Relaxed point defects in Hf4Mg4Sc8As15Te (P4mm)

Each is one defect in a periodic cell, named by the atoms that it adds and removes. Nearby atoms may have rearranged, and its site needn't be the most stable one. Unless it was free, the lattice is the bulk crystal's, which may come from another functional.

One interstitial H atom (As15HHf4Mg4Sc8Te), relaxed in r2SCAN with the lattice free:
33
Lattice="7.7563 0 0 0 7.7804 -0.0335 0 -0.0475 11.0675" pbc="T T T"
As 1.976 1.965 0.012
As 5.785 1.965 0.012
Hf 3.881 4.088 0.129
H 3.881 5.538 1.458
Sc 2.145 5.707 2.653
Sc 5.616 5.707 2.653
As 3.881 0.013 2.85
Sc 1.965 1.969 2.775
Sc 5.796 1.969 2.775
As 0.002 3.875 2.804
Te 0.002 7.66 2.769
As 3.881 3.686 2.911
Hf 0.002 3.864 5.51
As 1.949 5.793 5.491
As 5.812 5.793 5.491
Hf 3.881 7.724 5.514
As 1.93 1.898 5.551
As 5.831 1.898 5.551
Mg 3.881 3.838 5.695
Mg 0.002 7.74 5.705
As 3.881 -0.023 8.242
As 0.002 3.867 8.214
Sc 1.956 1.938 8.3
Sc 5.805 1.938 8.3
Sc 1.954 5.797 8.254
Sc 5.807 5.797 8.254
As 0.002 -0.011 8.361
As 3.881 3.875 8.45
Hf 0.002 0.073 10.955
Mg 0.002 3.788 11.046
As 1.844 5.814 10.989
As 5.917 5.814 10.989
Mg 3.881 7.725 11.016
